Relaxed crystal structures

WP2O7 (Pa-3), relaxed in r2SCAN+U:
{"group": "Pa-3", "cell": {"a": 8.292}, "sites": [["W", "4a", 0, 0, 0], ["P", "8c", 0.39, 0.39, 0.39], ["O", "4b", 0.5, 0.5, 0.5], ["O", "24d", 0.0547, 0.7183, 0.4094]]}

CoW7(P2O7)8 (P-1), relaxed in r2SCAN+U:
{"group": "P-1", "cell": {"a": 11.343, "b": 11.372, "c": 11.397, "alpha": 60.21, "beta": 60.6, "gamma": 60.4}, "sites": [["Co", "1a", 0, 0, 0], ["W", "1b", 0, 0, 0.5], ["W", "1c", 0, 0.5, 0], ["W", "1d", 0.5, 0, 0], ["W", "1e", 0.5, 0.5, 0], ["W", "1f", 0.5, 0, 0.5], ["W", "1g", 0, 0.5, 0.5], ["W", "1h", 0.5, 0.5, 0.5], ["P", "2i", 0.1098, 0.7885, 0.7972], ["P", "2i", 0.1765, 0.442, 0.1904], ["P", "2i", 0.191, 0.6869, 0.4379], ["P", "2i", 0.2017, 0.2098, 0.6963], ["P", "2i", 0.295, 0.1162, 0.2867], ["P", "2i", 0.3009, 0.7904, 0.1178], ["P", "2i", 0.3145, 0.306, 0.804], ["P", "2i", 0.4244, 0.691, 0.688], ["O", "2i", 0.0186, 0.6918, 0.8694], ["O", "2i", 0.0469, 0.5131, 0.1418], ["O", "2i", 0.0822, 0.8335, 0.4345], ["O", "2i", 0.0908, 0.8872, 0.6512], ["O", "2i", 0.0954, 0.8592, 0.8845], ["O", "2i", 0.1097, 0.5816, 0.5109], ["O", "2i", 0.1135, 0.314, 0.5901], ["O", "2i", 0.1199, 0.1305, 0.8349], ["O", "2i", 0.1441, 0.4918, 0.3091], ["O", "2i", 0.1621, 0.8772, 0.0939], ["O", "2i", 0.1897, 0.2777, 0.2651], ["O", "2i", 0.1992, 0.0265, 0.3701], ["O", "2i", 0.2094, 0.3852, 0.9075], ["O", "2i", 0.2369, 0.3212, 0.7108], ["O", "2i", 0.2718, 0.6753, 0.7611], ["O", "2i", 0.2827, 0.6857, 0.2803], ["O", "2i", 0.2936, 0.6374, 0.5135], ["O", "2i", 0.3096, 0.4656, 0.0697], ["O", "2i", 0.3444, 0.1225, 0.6171], ["O", "2i", 0.3777, 0.1071, 0.1356], ["O", "2i", 0.3784, 0.8865, 0.095], ["O", "2i", 0.3805, 0.1443, 0.8734], ["O", "2i", 0.3926, 0.0914, 0.3557], ["O", "2i", 0.4046, 0.8498, 0.6203], ["O", "2i", 0.4098, 0.6869, 0.0363], ["O", "2i", 0.4356, 0.3682, 0.7002], ["O", "2i", 0.4869, 0.3816, 0.4248], ["O", "2i", 0.4979, 0.6136, 0.8001]]}

W7Sb(P2O7)8 (P-1), relaxed in r2SCAN+U:
{"group": "P-1", "cell": {"a": 11.324, "b": 11.358, "c": 11.454, "alpha": 90.31, "beta": 119.56, "gamma": 119.64}, "sites": [["W", "1a", 0, 0, 0], ["W", "1b", 0, 0, 0.5], ["W", "1c", 0, 0.5, 0], ["W", "1d", 0.5, 0, 0], ["W", "1e", 0.5, 0.5, 0], ["W", "1f", 0.5, 0, 0.5], ["W", "1g", 0, 0.5, 0.5], ["Sb", "1h", 0.5, 0.5, 0.5], ["P", "2i", 0.0897, 0.2956, 0.1969], ["P", "2i", 0.0992, 0.3924, 0.796], ["P", "2i", 0.1126, 0.929, 0.3069], ["P", "2i", 0.1202, 0.8102, 0.6937], ["P", "2i", 0.3672, 0.1797, 0.0539], ["P", "2i", 0.3887, 0.8073, 0.1903], ["P", "2i", 0.3896, 0.2882, 0.6985], ["P", "2i", 0.4216, 0.7129, 0.6279], ["O", "2i", 0.0069, 0.3644, 0.107], ["O", "2i", 0.0145, 0.655, 0.6011], ["O", "2i", 0.0173, 0.4143, 0.6549], ["O", "2i", 0.0361, 0.4102, 0.8798], ["O", "2i", 0.0385, 0.8152, 0.771], ["O", "2i", 0.0481, 0.2332, 0.7637], ["O", "2i", 0.07, 0.0112, 0.3651], ["O", "2i", 0.1074, 0.208, 0.1161], ["O", "2i", 0.1174, 0.9095, 0.6073], ["O", "2i", 0.1243, 0.9731, 0.1863], ["O", "2i", 0.1847, 0.0614, 0.982], ["O", "2i", 0.204, 0.197, 0.6297], ["O", "2i", 0.2485, 0.408, 0.3374], ["O", "2i", 0.2534, 0.62, 0.5998], ["O", "2i", 0.2535, 0.6504, 0.1364], ["O", "2i", 0.2606, 0.9344, 0.4205], ["O", "2i", 0.2865, 0.485, 0.8778], ["O", "2i", 0.2975, 0.8612, 0.8042], ["O", "2i", 0.3723, 0.8784, 0.0766], ["O", "2i", 0.3931, 0.3224, 0.0495], ["O", "2i", 0.4062, 0.8947, 0.3054], ["O", "2i", 0.4328, 0.1387, 0.9858], ["O", "2i", 0.4331, 0.3404, 0.5949], ["O", "2i", 0.4369, 0.8137, 0.5421], ["O", "2i", 0.4429, 0.1806, 0.7416], ["O", "2i", 0.4556, 0.1802, 0.2122], ["O", "2i", 0.4758, 0.4061, 0.8313], ["O", "2i", 0.4909, 0.6285, 0.6232]]}

CrW7(P2O7)8 (P-1), relaxed in r2SCAN+U:
{"group": "P-1", "cell": {"a": 11.271, "b": 11.309, "c": 11.363, "alpha": 60.89, "beta": 60.64, "gamma": 60.42}, "sites": [["Cr", "1a", 0, 0, 0], ["W", "1b", 0, 0, 0.5], ["W", "1c", 0, 0.5, 0], ["W", "1d", 0.5, 0, 0], ["W", "1e", 0.5, 0.5, 0], ["W", "1f", 0.5, 0, 0.5], ["W", "1g", 0, 0.5, 0.5], ["W", "1h", 0.5, 0.5, 0.5], ["P", "2i", 0.1043, 0.7906, 0.298], ["P", "2i", 0.1819, 0.6879, 0.9458], ["P", "2i", 0.1865, 0.4251, 0.6935], ["P", "2i", 0.2004, 0.2066, 0.1962], ["P", "2i", 0.2893, 0.1037, 0.8024], ["P", "2i", 0.2904, 0.7919, 0.6224], ["P", "2i", 0.3063, 0.3087, 0.3072], ["P", "2i", 0.4215, 0.6925, 0.1893], ["O", "2i", 0.019, 0.6834, 0.3785], ["O", "2i", 0.0616, 0.5052, 0.6331], ["O", "2i", 0.0644, 0.8973, 0.1695], ["O", "2i", 0.0655, 0.827, 0.9574], ["O", "2i", 0.0928, 0.8459, 0.4009], ["O", "2i", 0.1115, 0.294, 0.098], ["O", "2i", 0.1201, 0.5667, 0.0191], ["O", "2i", 0.1262, 0.1135, 0.3372], ["O", "2i", 0.1461, 0.8949, 0.6005], ["O", "2i", 0.1514, 0.4825, 0.8066], ["O", "2i", 0.1826, 0.266, 0.7686], ["O", "2i", 0.1966, 0.0115, 0.8861], ["O", "2i", 0.2029, 0.404, 0.402], ["O", "2i", 0.2156, 0.3203, 0.2283], ["O", "2i", 0.2605, 0.6929, 0.7831], ["O", "2i", 0.2652, 0.6801, 0.2577], ["O", "2i", 0.2988, 0.6424, 0.0043], ["O", "2i", 0.3293, 0.4289, 0.5774], ["O", "2i", 0.3532, 0.1222, 0.1256], ["O", "2i", 0.355, 0.1533, 0.3936], ["O", "2i", 0.3685, 0.6876, 0.54], ["O", "2i", 0.3747, 0.0947, 0.8787], ["O", "2i", 0.3813, 0.8718, 0.5945], ["O", "2i", 0.3893, 0.0827, 0.6584], ["O", "2i", 0.3987, 0.8498, 0.1393], ["O", "2i", 0.4272, 0.3686, 0.1994], ["O", "2i", 0.4903, 0.3735, 0.9295], ["O", "2i", 0.4931, 0.602, 0.3033]]}

CuW7(P2O7)8 (P-1), relaxed in r2SCAN+U:
{"group": "P-1", "cell": {"a": 11.259, "b": 11.33, "c": 11.436, "alpha": 119.61, "beta": 90.26, "gamma": 119.43}, "sites": [["Cu", "1a", 0, 0, 0], ["W", "1b", 0, 0, 0.5], ["W", "1c", 0, 0.5, 0], ["W", "1d", 0.5, 0, 0], ["W", "1e", 0.5, 0.5, 0], ["W", "1f", 0.5, 0, 0.5], ["W", "1g", 0, 0.5, 0.5], ["W", "1h", 0.5, 0.5, 0.5], ["P", "2i", 0.0981, 0.9039, 0.7028], ["P", "2i", 0.1913, 0.3682, 0.8091], ["P", "2i", 0.1991, 0.6306, 0.3168], ["P", "2i", 0.2055, 0.9115, 0.117], ["P", "2i", 0.3054, 0.595, 0.7125], ["P", "2i", 0.3104, 0.4258, 0.2081], ["P", "2i", 0.317, 0.1264, 0.439], ["P", "2i", 0.4171, 0.1067, 0.8027], ["O", "2i", 0.0038, 0.8959, 0.5983], ["O", "2i", 0.0555, 0.2041, 0.693], ["O", "2i", 0.0806, 0.7385, 0.6302], ["O", "2i", 0.0852, 0.9684, 0.8468], ["O", "2i", 0.0906, 0.5849, 0.1977], ["O", "2i", 0.1212, 0.726, 0.0385], ["O", "2i", 0.1304, 0.5418, 0.3866], ["O", "2i", 0.1358, 0.9835, 0.0964], ["O", "2i", 0.1604, 0.4762, 0.9285], ["O", "2i", 0.1653, 0.5485, 0.6374], ["O", "2i", 0.1658, 0.2731, 0.1295], ["O", "2i", 0.2092, 0.0819, 0.5117], ["O", "2i", 0.252, 0.9739, 0.2783], ["O", "2i", 0.2604, 0.0294, 0.7162], ["O", "2i", 0.2751, 0.4568, 0.7343], ["O", "2i", 0.2895, 0.8158, 0.4243], ["O", "2i", 0.2967, 0.3453, 0.8631], ["O", "2i", 0.3048, 0.5815, 0.2544], ["O", "2i", 0.346, 0.2749, 0.4428], ["O", "2i", 0.3532, 0.9725, 0.0859], ["O", "2i", 0.3839, 0.7564, 0.8603], ["O", "2i", 0.3847, 0.4662, 0.3518], ["O", "2i", 0.3983, 0.0141, 0.8707], ["O", "2i", 0.4117, 0.6027, 0.6295], ["O", "2i", 0.4265, 0.4477, 0.1376], ["O", "2i", 0.4551, 0.1566, 0.5031], ["O", "2i", 0.4961, 0.2895, 0.9088], ["O", "2i", 0.4971, 0.0698, 0.6975]]}

BiW7(P2O7)8 (P-1), relaxed in r2SCAN+U:
{"group": "P-1", "cell": {"a": 11.447, "b": 11.451, "c": 11.47, "alpha": 60.18, "beta": 60.13, "gamma": 60.03}, "sites": [["Bi", "1a", 0, 0, 0], ["W", "1b", 0, 0, 0.5], ["W", "1c", 0, 0.5, 0], ["W", "1d", 0.5, 0, 0], ["W", "1e", 0.5, 0.5, 0], ["W", "1f", 0.5, 0, 0.5], ["W", "1g", 0, 0.5, 0.5], ["W", "1h", 0.5, 0.5, 0.5], ["P", "2i", 0.1331, 0.2921, 0.2917], ["P", "2i", 0.2221, 0.2158, 0.8816], ["P", "2i", 0.2221, 0.6795, 0.2186], ["P", "2i", 0.2216, 0.8806, 0.6811], ["P", "2i", 0.3089, 0.3178, 0.5677], ["P", "2i", 0.3097, 0.5688, 0.8037], ["P", "2i", 0.311, 0.8068, 0.3148], ["P", "2i", 0.4678, 0.1803, 0.1804], ["O", "2i", 0.0806, 0.3895, 0.3794], ["O", "2i", 0.0872, 0.1638, 0.3867], ["O", "2i", 0.0953, 0.3777, 0.1584], ["O", "2i", 0.1122, 0.3601, 0.8956], ["O", "2i", 0.1153, 0.894, 0.6281], ["O", "2i", 0.1282, 0.6132, 0.367], ["O", "2i", 0.1397, 0.8173, 0.1357], ["O", "2i", 0.1487, 0.3668, 0.5936], ["O", "2i", 0.1496, 0.595, 0.8742], ["O", "2i", 0.1517, 0.8818, 0.3734], ["O", "2i", 0.1522, 0.9036, 0.8207], ["O", "2i", 0.1572, 0.1152, 0.9115], ["O", "2i", 0.2998, 0.2415, 0.2497], ["O", "2i", 0.3141, 0.9729, 0.5649], ["O", "2i", 0.3149, 0.5663, 0.1465], ["O", "2i", 0.3199, 0.156, 0.9664], ["O", "2i", 0.326, 0.2477, 0.7194], ["O", "2i", 0.3296, 0.7196, 0.7029], ["O", "2i", 0.3305, 0.7075, 0.2429], ["O", "2i", 0.3642, 0.4428, 0.4884], ["O", "2i", 0.3758, 0.4841, 0.7041], ["O", "2i", 0.377, 0.7092, 0.4318], ["O", "2i", 0.3857, 0.4972, 0.9097], ["O", "2i", 0.3874, 0.9134, 0.2022], ["O", "2i", 0.3927, 0.2093, 0.4929], ["O", "2i", 0.4772, 0.7021, 0.8649], ["O", "2i", 0.4788, 0.9493, 0.7025], ["O", "2i", 0.4927, 0.859, 0.9443]]}

VW7(P2O7)8 (P-1), relaxed in r2SCAN+U:
{"group": "P-1", "cell": {"a": 11.271, "b": 11.305, "c": 11.393, "alpha": 60.54, "beta": 60.49, "gamma": 60.14}, "sites": [["V", "1a", 0, 0, 0], ["W", "1b", 0, 0, 0.5], ["W", "1c", 0, 0.5, 0], ["W", "1d", 0.5, 0, 0], ["W", "1e", 0.5, 0.5, 0], ["W", "1f", 0.5, 0, 0.5], ["W", "1g", 0, 0.5, 0.5], ["W", "1h", 0.5, 0.5, 0.5], ["P", "2i", 0.0724, 0.8113, 0.8126], ["P", "2i", 0.1846, 0.1859, 0.6952], ["P", "2i", 0.2046, 0.3911, 0.2072], ["P", "2i", 0.2066, 0.7096, 0.3714], ["P", "2i", 0.2959, 0.2981, 0.796], ["P", "2i", 0.3095, 0.8228, 0.0476], ["P", "2i", 0.32, 0.0671, 0.3105], ["P", "2i", 0.3932, 0.7091, 0.7007], ["O", "2i", 0.0044, 0.8833, 0.6968], ["O", "2i", 0.014, 0.1107, 0.081], ["O", "2i", 0.0571, 0.1417, 0.8057], ["O", "2i", 0.0879, 0.4154, 0.3474], ["O", "2i", 0.0942, 0.6509, 0.8789], ["O", "2i", 0.105, 0.8137, 0.4547], ["O", "2i", 0.1319, 0.3438, 0.5965], ["O", "2i", 0.137, 0.6081, 0.3975], ["O", "2i", 0.1395, 0.398, 0.1156], ["O", "2i", 0.1439, 0.3877, 0.8654], ["O", "2i", 0.1857, 0.0436, 0.4313], ["O", "2i", 0.2043, 0.8653, 0.979], ["O", "2i", 0.2267, 0.8102, 0.2109], ["O", "2i", 0.2325, 0.819, 0.7347], ["O", "2i", 0.2737, 0.1893, 0.7648], ["O", "2i", 0.2874, 0.0904, 0.6045], ["O", "2i", 0.2968, 0.4842, 0.1376], ["O", "2i", 0.3101, 0.2303, 0.2536], ["O", "2i", 0.3496, 0.03, 0.1856], ["O", "2i", 0.3532, 0.6274, 0.3889], ["O", "2i", 0.3613, 0.3959, 0.6502], ["O", "2i", 0.3723, 0.9416, 0.984], ["O", "2i", 0.3926, 0.2089, 0.8862], ["O", "2i", 0.4081, 0.6412, 0.6054], ["O", "2i", 0.4173, 0.5995, 0.8402], ["O", "2i", 0.4334, 0.6825, 0.0352], ["O", "2i", 0.4519, 0.9868, 0.3599], ["O", "2i", 0.4897, 0.8003, 0.6241]]}

FeW7(P2O7)8 (P-1), relaxed in r2SCAN+U:
{"group": "P-1", "cell": {"a": 11.294, "b": 11.364, "c": 11.392, "alpha": 90.38, "beta": 119.7, "gamma": 119.48}, "sites": [["Fe", "1a", 0, 0, 0], ["W", "1b", 0, 0, 0.5], ["W", "1c", 0, 0.5, 0], ["W", "1d", 0.5, 0, 0], ["W", "1e", 0.5, 0.5, 0], ["W", "1f", 0.5, 0, 0.5], ["W", "1g", 0, 0.5, 0.5], ["W", "1h", 0.5, 0.5, 0.5], ["P", "2i", 0.0854, 0.7908, 0.196], ["P", "2i", 0.0958, 0.8911, 0.7954], ["P", "2i", 0.1122, 0.4328, 0.3071], ["P", "2i", 0.123, 0.31, 0.6948], ["P", "2i", 0.3722, 0.6867, 0.062], ["P", "2i", 0.3805, 0.306, 0.189], ["P", "2i", 0.396, 0.7896, 0.6991], ["P", "2i", 0.4153, 0.2105, 0.6203], ["O", "2i", 0.0104, 0.9072, 0.6494], ["O", "2i", 0.0137, 0.1529, 0.6057], ["O", "2i", 0.0293, 0.8773, 0.1196], ["O", "2i", 0.041, 0.7291, 0.7628], ["O", "2i", 0.043, 0.9151, 0.8844], ["O", "2i", 0.0525, 0.3215, 0.782], ["O", "2i", 0.058, 0.5093, 0.3567], ["O", "2i", 0.0804, 0.688, 0.0988], ["O", "2i", 0.1167, 0.4061, 0.6054], ["O", "2i", 0.1285, 0.4793, 0.1867], ["O", "2i", 0.1843, 0.5788, 0.981], ["O", "2i", 0.2083, 0.6976, 0.6202], ["O", "2i", 0.2433, 0.1514, 0.1312], ["O", "2i", 0.2491, 0.8716, 0.3391], ["O", "2i", 0.2558, 0.1165, 0.6071], ["O", "2i", 0.2684, 0.4534, 0.4278], ["O", "2i", 0.2829, 0.9769, 0.8696], ["O", "2i", 0.3021, 0.3608, 0.8025], ["O", "2i", 0.3743, 0.379, 0.0766], ["O", "2i", 0.3938, 0.3969, 0.2995], ["O", "2i", 0.4087, 0.8334, 0.0688], ["O", "2i", 0.416, 0.3088, 0.5316], ["O", "2i", 0.4325, 0.6402, 0.992], ["O", "2i", 0.4483, 0.6792, 0.2192], ["O", "2i", 0.4475, 0.6803, 0.7289], ["O", "2i", 0.4537, 0.8661, 0.611], ["O", "2i", 0.4747, 0.8915, 0.8403], ["O", "2i", 0.479, 0.127, 0.5993]]}

MnW7(P2O7)8 (P-1), relaxed in r2SCAN+U:
{"group": "P-1", "cell": {"a": 11.256, "b": 11.335, "c": 11.488, "alpha": 90.41, "beta": 119.28, "gamma": 119.49}, "sites": [["Mn", "1a", 0, 0, 0], ["W", "1b", 0, 0, 0.5], ["W", "1c", 0, 0.5, 0], ["W", "1d", 0.5, 0, 0], ["W", "1e", 0.5, 0.5, 0], ["W", "1f", 0.5, 0, 0.5], ["W", "1g", 0, 0.5, 0.5], ["W", "1h", 0.5, 0.5, 0.5], ["P", "2i", 0.0915, 0.2917, 0.3799], ["P", "2i", 0.0948, 0.3903, 0.7988], ["P", "2i", 0.1201, 0.9295, 0.3144], ["P", "2i", 0.1308, 0.8204, 0.9407], ["P", "2i", 0.3924, 0.3049, 0.1937], ["P", "2i", 0.3945, 0.1929, 0.8054], ["P", "2i", 0.4004, 0.7076, 0.3078], ["P", "2i", 0.4009, 0.8094, 0.6973], ["O", "2i", 0.0281, 0.3708, 0.4117], ["O", "2i", 0.0305, 0.6738, 0.9475], ["O", "2i", 0.045, 0.8094, 0.7792], ["O", "2i", 0.0507, 0.9897, 0.2089], ["O", "2i", 0.052, 0.7692, 0.2432], ["O", "2i", 0.0568, 0.4302, 0.6656], ["O", "2i", 0.0942, 0.4793, 0.8969], ["O", "2i", 0.095, 0.9274, 0.434], ["O", "2i", 0.103, 0.1922, 0.4639], ["O", "2i", 0.1536, 0.9383, 0.0238], ["O", "2i", 0.21, 0.2227, 0.1042], ["O", "2i", 0.2136, 0.1145, 0.6897], ["O", "2i", 0.2363, 0.5918, 0.1791], ["O", "2i", 0.2492, 0.662, 0.6045], ["O", "2i", 0.2511, 0.3939, 0.8673], ["O", "2i", 0.2518, 0.3959, 0.393], ["O", "2i", 0.3016, 0.8535, 0.9854], ["O", "2i", 0.3093, 0.0029, 0.3866], ["O", "2i", 0.3776, 0.8019, 0.3801], ["O", "2i", 0.4037, 0.8719, 0.8179], ["O", "2i", 0.4073, 0.1071, 0.9085], ["O", "2i", 0.4249, 0.9192, 0.6202], ["O", "2i", 0.4422, 0.193, 0.2399], ["O", "2i", 0.4774, 0.3744, 0.1185], ["O", "2i", 0.4774, 0.4157, 0.3322], ["O", "2i", 0.4807, 0.3488, 0.8765], ["O", "2i", 0.4865, 0.1833, 0.7398], ["O", "2i", 0.4994, 0.6606, 0.4124]]}

MnW7(P2O7)8 (P-1), relaxed in HSE06:
{"group": "P-1", "cell": {"a": 11.368, "b": 11.462, "c": 11.493, "alpha": 90.33, "beta": 119.45, "gamma": 119.69}, "sites": [["Mn", "1a", 0, 0, 0], ["W", "1b", 0, 0, 0.5], ["W", "1c", 0, 0.5, 0], ["W", "1d", 0.5, 0, 0], ["W", "1e", 0.5, 0.5, 0], ["W", "1f", 0.5, 0, 0.5], ["W", "1g", 0, 0.5, 0.5], ["W", "1h", 0.5, 0.5, 0.5], ["P", "2i", 0.092, 0.2929, 0.3835], ["P", "2i", 0.1043, 0.4051, 0.799], ["P", "2i", 0.1159, 0.9144, 0.3183], ["P", "2i", 0.1352, 0.8175, 0.9425], ["P", "2i", 0.4029, 0.3061, 0.202], ["P", "2i", 0.3897, 0.1954, 0.8075], ["P", "2i", 0.4025, 0.7044, 0.3081], ["P", "2i", 0.3904, 0.8118, 0.6916], ["O", "2i", 0.061, 0.3874, 0.4385], ["O", "2i", 0.0369, 0.6748, 0.9557], ["O", "2i", 0.0509, 0.7886, 0.7765], ["O", "2i", 0.0354, 0.9534, 0.1971], ["O", "2i", 0.0547, 0.7527, 0.282], ["O", "2i", 0.0989, 0.478, 0.6884], ["O", "2i", 0.088, 0.4741, 0.8972], ["O", "2i", 0.1113, 0.9461, 0.4448], ["O", "2i", 0.0841, 0.1808, 0.4529], ["O", "2i", 0.1385, 0.9324, 0.0046], ["O", "2i", 0.2227, 0.221, 0.1167], ["O", "2i", 0.2142, 0.1339, 0.6906], ["O", "2i", 0.2349, 0.5949, 0.1812], ["O", "2i", 0.2321, 0.6764, 0.5798], ["O", "2i", 0.2504, 0.3975, 0.8729], ["O", "2i", 0.2555, 0.3825, 0.3984], ["O", "2i", 0.3084, 0.857, 1.0012], ["O", "2i", 0.3017, -0.0154, 0.3808], ["O", "2i", 0.399, 0.8037, 0.3936], ["O", "2i", 0.3917, 0.8629, 0.8133], ["O", "2i", 0.4021, 0.106, 0.9015], ["O", "2i", 0.4378, 0.9312, 0.6293], ["O", "2i", 0.463, 0.2057, 0.2488], ["O", "2i", 0.4933, 0.3981, 0.1411], ["O", "2i", 0.4784, 0.4067, 0.349], ["O", "2i", 0.4825, 0.3504, 0.8913], ["O", "2i", 0.4807, 0.1963, 0.7363], ["O", "2i", 0.4883, 0.6428, 0.4062]]}
